Relaxed structures: P63/mcm Nb5N6(0001) on I4/mmm WSi2(110)

3 cells of Nb5N6(0001) on 4 of WSi2(110), with [01-10] along [1-11]; the film is strained by +0.6% and −0.1% in the plane and +0.0% along its normal. The learned potential PET-MAD placed the film on the substrate, for up to three pairs of terminations. DFT then relaxed up to 6 Å on each side of the interface, with the rest of the substrate held and the rest of the film rigid, and the same atoms of each slab alone.

The interface (54 N, 45 Nb, 48 Si and 24 W atoms), relaxed in r2SCAN+rVV10:
171
Lattice="9.0159 0 0 -4.4626 7.834 0 0 0 43.2" pbc="T T F"
Si 3.411 0.643 7.292
Si 7.919 0.643 7.292
Si -1.134 3.282 7.292
Si 3.374 3.282 7.292
Si 1.18 4.56 7.292
Si 5.688 4.56 7.292
Si -3.365 7.199 7.292
Si 1.143 7.199 7.292
W 1.141 1.959 7.451
W 5.649 1.959 7.451
W -1.09 5.876 7.451
W 3.418 5.876 7.451
W 0.001 0.002 9.649
W 4.509 0.002 9.649
Si 2.262 1.307 9.576
Si 6.77 1.307 9.576
Si 0.017 2.612 9.574
Si 4.525 2.612 9.574
W -2.23 3.919 9.649
W 2.278 3.919 9.649
Si 0.03 5.224 9.576
Si 4.538 5.224 9.576
Si -2.215 6.529 9.574
Si 2.293 6.529 9.574
Si 3.393 0.648 11.853
Si 7.901 0.648 11.853
W 1.138 1.959 11.853
W 5.646 1.959 11.853
Si -1.117 3.269 11.853
Si 3.392 3.269 11.853
Si 1.162 4.565 11.853
Si 5.67 4.565 11.853
W -1.093 5.875 11.853
W 3.415 5.875 11.853
Si -3.348 7.186 11.853
Si 1.16 7.186 11.853
W 0.005 0.004 14.118
W 4.508 0 14.105
Si 2.255 1.31 14.117
Si 6.77 1.307 14.123
Si 0.023 2.609 14.118
Si 4.53 2.61 14.108
W -2.228 3.92 14.105
W 2.274 3.914 14.111
Si 0.025 5.229 14.114
Si 4.534 5.228 14.119
Si -2.211 6.528 14.131
Si 2.299 6.526 14.118
W 5.656 1.952 16.334
W 3.421 5.883 16.347
Si 7.908 0.64 16.43
Si 3.396 0.655 16.38
W 1.139 1.957 16.384
Si -1.107 3.274 16.385
Si 3.403 3.265 16.383
Si 1.151 4.574 16.402
Si 5.663 4.572 16.403
W -1.103 5.877 16.36
Si -3.354 7.185 16.444
Si 1.174 7.181 16.408
W 4.551 0.034 18.54
W -2.232 3.948 18.544
W 2.274 3.895 18.536
W 0.013 0.02 18.636
Si 6.782 1.409 18.648
Si 2.271 1.3 18.665
Si -0.002 2.619 18.672
Si 4.564 2.61 18.66
Si 4.474 5.19 18.668
Si 0.015 5.254 18.748
Si 2.312 6.45 18.691
Si -2.114 6.6 18.694
Nb 6.037 0.06 20.985
Nb 1.518 2.646 21.001
Nb -2.961 5.318 20.983
N 6.072 3.642 22.05
N 4.585 0.878 22.056
N 7.476 0.923 22.066
N 1.547 0.989 22.091
N 0.085 3.486 22.059
N 2.961 3.517 22.051
N -1.531 6.142 22.061
N 4.605 6.121 22.079
N 1.579 6.237 22.054
Nb 3.095 1.79 23.345
Nb 6.022 1.867 23.334
Nb -1.403 4.409 23.335
Nb 4.505 4.372 23.33
Nb 1.524 4.471 23.336
Nb 0.019 6.983 23.335
Nb 3.118 7.023 23.345
Nb -0.012 1.755 23.35
Nb -2.974 7.083 23.357
N 1.546 0.947 24.691
N 4.537 0.906 24.682
N 7.517 0.936 24.682
N 0.039 3.521 24.683
N 3.026 3.545 24.674
N 6.067 3.56 24.673
N 4.559 6.126 24.689
N -1.462 6.156 24.678
N 1.574 6.169 24.674
Nb 6.037 0.061 25.834
Nb 1.544 2.675 25.835
Nb -2.948 5.283 25.833
Nb 3.019 0.048 25.927
Nb -1.478 2.661 25.923
Nb 3.046 5.271 25.924
N 0.026 1.844 27.173
N 2.994 1.77 27.173
N 6.08 1.778 27.174
N -1.499 4.382 27.173
N 1.587 4.389 27.174
N 4.549 4.456 27.173
N -2.906 7.001 27.174
N 3.024 6.993 27.173
N 0.056 7.067 27.173
Nb 1.49 0.909 28.5
Nb 7.571 0.903 28.502
Nb 4.535 0.968 28.501
Nb 3.078 3.515 28.502
Nb 6.013 3.52 28.5
Nb 0.042 3.579 28.501
Nb -1.415 6.126 28.502
Nb 1.52 6.131 28.5
Nb 4.565 6.191 28.501
N 0.028 1.846 29.83
N 2.993 1.768 29.83
N 6.082 1.78 29.83
N -1.5 4.379 29.83
N 1.589 4.391 29.83
N 4.551 4.458 29.83
N -2.904 7.002 29.83
N 3.023 6.99 29.83
N 0.058 7.069 29.83
Nb 3.024 0.053 31.109
Nb 6.028 0.06 31.1
Nb -1.469 2.664 31.109
Nb 1.535 2.671 31.1
Nb -2.957 5.282 31.1
Nb 3.054 5.275 31.109
N 4.542 0.897 32.374
N 7.501 0.937 32.375
N 1.549 0.959 32.374
N 0.049 3.508 32.374
N 3.008 3.549 32.375
N 6.072 3.57 32.374
N 4.572 6.12 32.374
N -1.485 6.16 32.375
N 1.579 6.182 32.374
Nb -0.013 1.762 33.687
Nb 3.086 1.788 33.686
Nb 6.024 1.855 33.687
Nb -1.407 4.399 33.686
Nb 4.51 4.374 33.687
Nb 1.531 4.466 33.687
Nb 0.017 6.985 33.687
Nb 3.116 7.011 33.686
Nb -2.962 7.078 33.687
N 4.574 0.892 35.038
N 7.475 0.909 35.038
N 1.537 0.991 35.034
N 0.081 3.503 35.038
N 2.982 3.521 35.038
N 6.061 3.602 35.034
N -1.511 6.132 35.038
N 4.605 6.114 35.038
N 1.568 6.214 35.034
Nb 6.028 0.056 35.926
Nb 1.535 2.667 35.926
Nb -2.957 5.279 35.926

The strained slab of P63/mcm Nb5N6(0001) alone (54 N and 45 Nb atoms), relaxed in r2SCAN+rVV10:
99
Lattice="9.0159 0 0 -4.4626 7.834 0 0 0 28" pbc="T T F"
Nb 6.043 0.058 6.575
Nb 1.55 2.669 6.575
Nb -2.943 5.28 6.575
N 4.583 0.888 7.487
N 7.491 0.911 7.488
N 1.554 0.99 7.488
N 0.091 3.499 7.487
N 2.998 3.523 7.488
N 6.077 3.601 7.488
N -1.495 6.134 7.488
N 4.614 6.11 7.487
N 1.585 6.212 7.488
Nb -0.005 1.755 8.83
Nb 3.111 1.788 8.83
Nb 6.033 1.866 8.832
Nb -1.382 4.399 8.83
Nb 4.519 4.366 8.83
Nb 1.54 4.477 8.832
Nb 0.026 6.978 8.83
Nb 3.141 7.011 8.83
Nb -2.953 7.088 8.832
N 7.52 0.925 10.147
N 1.57 0.96 10.148
N 3.027 3.537 10.147
N 6.093 3.571 10.148
N -1.466 6.148 10.147
N 1.601 6.182 10.148
N 4.562 0.891 10.153
N 0.07 3.502 10.153
N 4.593 6.114 10.153
Nb 3.042 0.042 11.43
Nb 6.063 0.053 11.377
Nb -1.45 2.653 11.43
Nb 1.57 2.664 11.377
Nb -2.923 5.275 11.377
Nb 3.073 5.264 11.43
N 0.046 1.843 12.671
N 3.013 1.769 12.671
N 6.099 1.777 12.672
N -1.48 4.38 12.671
N 1.607 4.388 12.672
N 4.569 4.455 12.671
N -2.886 7 12.672
N 3.043 6.992 12.671
N 0.076 7.066 12.671
Nb 1.509 0.908 13.998
Nb 7.59 0.902 14
Nb 4.554 0.967 13.999
Nb 3.098 3.514 14
Nb 6.032 3.519 13.998
Nb 0.061 3.578 13.999
Nb -1.395 6.125 14
Nb 1.54 6.13 13.998
Nb 4.584 6.189 13.999
N 0.048 1.845 15.328
N 3.012 1.766 15.328
N 6.101 1.778 15.328
N -1.481 4.378 15.328
N 1.609 4.39 15.328
N 4.571 4.456 15.328
N -2.884 7.001 15.328
N 3.042 6.989 15.328
N 0.078 7.068 15.328
Nb 3.043 0.051 16.607
Nb 6.048 0.058 16.598
Nb -1.45 2.663 16.607
Nb 1.555 2.67 16.598
Nb -2.938 5.281 16.598
Nb 3.073 5.274 16.607
N 4.562 0.896 17.872
N 7.52 0.936 17.873
N 1.569 0.958 17.872
N 0.069 3.507 17.872
N 3.028 3.548 17.873
N 6.092 3.569 17.872
N 4.592 6.118 17.872
N -1.465 6.159 17.873
N 1.599 6.181 17.872
Nb 0.007 1.761 19.185
Nb 3.106 1.787 19.184
Nb 6.044 1.854 19.185
Nb -1.387 4.398 19.184
Nb 4.53 4.372 19.185
Nb 1.551 4.465 19.185
Nb 0.037 6.984 19.185
Nb 3.136 7.01 19.184
Nb -2.942 7.077 19.185
N 4.594 0.891 20.536
N 7.495 0.908 20.536
N 1.557 0.99 20.532
N 0.101 3.502 20.536
N 3.002 3.519 20.536
N 6.08 3.601 20.532
N -1.491 6.131 20.536
N 4.624 6.113 20.536
N 1.587 6.213 20.532
Nb 6.048 0.055 21.424
Nb 1.555 2.666 21.424
Nb -2.938 5.278 21.424
